Relaxed structures: P4/nmm PrSF(001) on C2/m As2Te3(100)

5 cells of PrSF(001) on 2 of As2Te3(100), with [100] along [010]; the film is strained by +1.2% and +0.9% in the plane and −1.1% along its normal. The learned potential PET-MAD placed the film on the substrate, for up to three pairs of terminations. DFT then relaxed up to 6 Å on each side of the interface, with the rest of the substrate held and the rest of the film rigid, and the same atoms of each slab alone.

The interface (32 As, 30 F, 30 Pr, 30 S and 48 Te atoms), relaxed in r2SCAN+rVV10:
170
Lattice="4.0217 0 0 0 20.045 0 0 0 64" pbc="T T F"
Te 2.009 5.13 7.164
Te 2.009 15.152 7.164
As 4.021 6.503 8.364
As 4.021 16.526 8.364
Te 4.013 1.828 8.578
Te 4.013 11.85 8.578
As 2.002 3.485 9.704
As 2.002 13.507 9.704
Te 2.004 8.779 10.011
Te 2.004 18.802 10.011
Te 4.019 5.363 10.728
Te 4.019 15.385 10.728
As 4.012 0.605 11.039
As 4.012 10.628 11.039
Te 2.004 2.265 12.159
Te 2.004 12.288 12.159
As 2.011 7.554 12.334
As 2.011 17.576 12.334
Te 0 8.959 13.541
Te 0 18.982 13.541
Te 0 4.615 14.533
Te 0 14.637 14.533
As 2.011 6.02 15.74
As 2.011 16.042 15.74
Te 2.011 1.298 15.916
Te 2.011 11.32 15.916
As 0 2.949 17.025
As 0 12.971 17.025
Te 0 8.182 17.295
Te 0 18.204 17.295
Te 2.011 4.8 18.082
Te 2.011 14.823 18.082
As 2.011 0.011 18.352
As 2.011 10.034 18.352
Te 0 1.662 19.461
Te 0 11.685 19.461
As 0 6.962 19.637
As 0 16.985 19.637
Te 2.011 8.367 20.844
Te 2.011 18.39 20.844
Te 2.011 4.023 21.836
Te 2.011 14.046 21.836
As 0 5.428 23.043
As 0 15.45 23.043
Te 0 0.706 23.219
Te 0 10.728 23.219
As 2.011 2.357 24.328
As 2.011 12.379 24.328
Te 2.011 7.59 24.598
Te 2.011 17.612 24.598
Te 0 4.208 25.385
Te 0 14.231 25.385
As 0 9.442 25.655
As 0 19.464 25.655
Te 2.011 1.07 26.764
Te 2.011 11.093 26.764
As 2.011 6.37 26.94
As 2.011 16.393 26.94
Te 0 7.775 28.147
Te 0 17.798 28.147
Te 0 3.431 29.139
Te 0 13.454 29.139
As 2.012 4.834 30.345
Te 2.02 0.134 30.421
As 2.011 14.813 30.396
Te 2.016 10.066 30.622
As 0.007 1.786 31.57
As 0.004 11.778 31.739
Te 0.009 6.921 31.995
Te 0.011 17.047 32.09
Te 2.019 3.527 32.639
Te 2.016 13.596 32.737
As 2.022 19.029 32.868
As 2.019 8.831 32.985
Te 0.009 0.591 34.053
Te 0.007 10.498 34.127
As 0.015 5.604 34.281
As 0.018 16.156 34.551
Te 2.028 6.914 35.549
Te 2.03 17.723 35.487
S 0.034 3.857 37.889
S 0.034 19.905 37.935
S 0.031 7.974 38.029
S 0.035 11.901 37.954
S 0.032 15.822 38.003
Pr 2.046 1.871 38.847
Pr 2.044 5.872 38.808
Pr 2.045 9.926 38.914
Pr 2.046 13.874 38.909
Pr 2.045 17.884 38.859
F 0.036 1.873 40.414
F 2.046 3.865 40.402
F 0.035 5.866 40.394
F 2.045 7.881 40.438
F 2.046 15.894 40.445
F 0.036 17.9 40.418
F 2.046 19.917 40.417
F 0.035 9.915 40.464
F 2.046 11.896 40.453
F 0.035 13.877 40.467
Pr 0.036 3.877 41.981
Pr 0.035 7.875 41.983
Pr 0.036 11.892 42.025
Pr 0.035 15.902 41.999
Pr 0.036 19.911 41.986
S 2.046 1.869 42.821
S 2.046 5.878 42.821
S 2.046 9.887 42.821
S 2.046 13.896 42.821
S 2.046 17.905 42.821
S 0.036 3.873 44.895
S 0.036 7.882 44.895
S 0.036 11.891 44.895
S 0.036 15.9 44.895
S 0.036 19.909 44.895
Pr 2.047 1.869 45.719
Pr 2.047 5.878 45.719
Pr 2.047 9.887 45.719
Pr 2.047 13.896 45.719
Pr 2.047 17.905 45.719
F 0.036 1.869 47.284
F 2.046 3.873 47.283
F 0.036 5.878 47.284
F 2.046 7.882 47.283
F 0.036 9.887 47.284
F 2.046 11.891 47.283
F 0.036 13.896 47.284
F 2.046 15.9 47.283
F 0.036 17.905 47.284
F 2.046 19.909 47.283
Pr 0.036 3.873 48.848
Pr 0.036 7.882 48.848
Pr 0.036 11.891 48.848
Pr 0.036 15.9 48.848
Pr 0.036 19.909 48.848
S 2.046 1.869 49.673
S 2.046 5.878 49.673
S 2.046 9.887 49.673
S 2.046 13.896 49.673
S 2.046 17.905 49.673
S 0.036 3.873 51.747
S 0.036 7.882 51.747
S 0.036 11.891 51.747
S 0.036 15.9 51.747
S 0.036 19.909 51.747
Pr 2.047 1.867 52.593
Pr 2.047 5.876 52.593
Pr 2.047 9.885 52.593
Pr 2.047 13.894 52.593
Pr 2.047 17.903 52.593
F 0.042 1.864 54.203
F 2.05 3.869 54.203
F 0.042 5.873 54.203
F 2.05 7.878 54.203
F 0.042 9.882 54.203
F 2.05 11.887 54.203
F 0.042 13.891 54.203
F 2.05 15.896 54.203
F 0.042 17.9 54.203
F 2.05 19.905 54.203
Pr 0.042 3.867 55.83
Pr 0.042 7.876 55.83
Pr 0.042 11.885 55.83
Pr 0.042 15.894 55.83
Pr 0.042 19.903 55.83
S 2.052 1.868 56.737
S 2.052 5.877 56.737
S 2.052 9.886 56.737
S 2.052 13.895 56.737
S 2.052 17.904 56.737

The strained slab of P4/nmm PrSF(001) alone (30 F, 30 Pr and 30 S atoms), relaxed in r2SCAN+rVV10:
90
Lattice="4.0217 0 0 0 20.045 0 0 0 32" pbc="T T F"
S 0.043 3.886 6.666
S 0.043 7.895 6.666
S 0.044 11.904 6.666
S 0.044 15.913 6.666
S 0.044 19.922 6.666
Pr 2.055 1.881 7.577
Pr 2.054 5.89 7.577
Pr 2.054 9.899 7.577
Pr 2.055 13.908 7.577
Pr 2.055 17.917 7.577
F 0.044 1.881 9.149
F 2.054 3.885 9.148
F 0.044 5.889 9.15
F 2.054 7.895 9.148
F 0.044 9.898 9.15
F 2.054 11.904 9.148
F 0.044 13.908 9.15
F 2.054 15.912 9.148
F 0.044 17.916 9.149
F 2.054 19.921 9.148
Pr 0.043 3.885 10.708
Pr 0.043 7.894 10.708
Pr 0.043 11.903 10.708
Pr 0.043 15.912 10.708
Pr 0.043 19.921 10.708
S 2.054 1.88 11.539
S 2.054 5.889 11.539
S 2.054 9.898 11.539
S 2.054 13.907 11.539
S 2.054 17.916 11.539
S 0.043 3.885 13.613
S 0.043 7.894 13.613
S 0.043 11.903 13.613
S 0.043 15.912 13.613
S 0.043 19.921 13.613
Pr 2.054 1.881 14.437
Pr 2.054 5.89 14.437
Pr 2.054 9.899 14.437
Pr 2.054 13.908 14.437
Pr 2.054 17.916 14.437
F 0.043 1.881 16.002
F 2.054 3.885 16.001
F 0.043 5.889 16.002
F 2.054 7.894 16.001
F 0.043 9.899 16.002
F 2.054 11.903 16.001
F 0.043 13.908 16.002
F 2.054 15.912 16.001
F 0.043 17.916 16.002
F 2.054 19.921 16.001
Pr 0.043 3.885 17.566
Pr 0.043 7.894 17.566
Pr 0.043 11.903 17.566
Pr 0.043 15.912 17.566
Pr 0.043 19.921 17.566
S 2.054 1.88 18.391
S 2.054 5.889 18.391
S 2.054 9.898 18.391
S 2.054 13.907 18.391
S 2.054 17.916 18.391
S 0.043 3.885 20.465
S 0.043 7.894 20.465
S 0.043 11.903 20.465
S 0.043 15.912 20.465
S 0.043 19.921 20.465
Pr 2.055 1.879 21.311
Pr 2.055 5.888 21.311
Pr 2.055 9.897 21.311
Pr 2.055 13.906 21.311
Pr 2.055 17.915 21.311
F 0.05 1.875 22.921
F 2.058 3.881 22.921
F 0.05 5.884 22.921
F 2.058 7.89 22.921
F 0.05 9.893 22.921
F 2.058 11.899 22.921
F 0.05 13.902 22.921
F 2.058 15.908 22.921
F 0.05 17.911 22.921
F 2.058 19.917 22.921
Pr 0.05 3.879 24.548
Pr 0.05 7.888 24.548
Pr 0.05 11.897 24.548
Pr 0.05 15.906 24.548
Pr 0.05 19.915 24.548
S 2.059 1.88 25.455
S 2.059 5.889 25.455
S 2.059 9.898 25.455
S 2.059 13.907 25.455
S 2.059 17.916 25.455
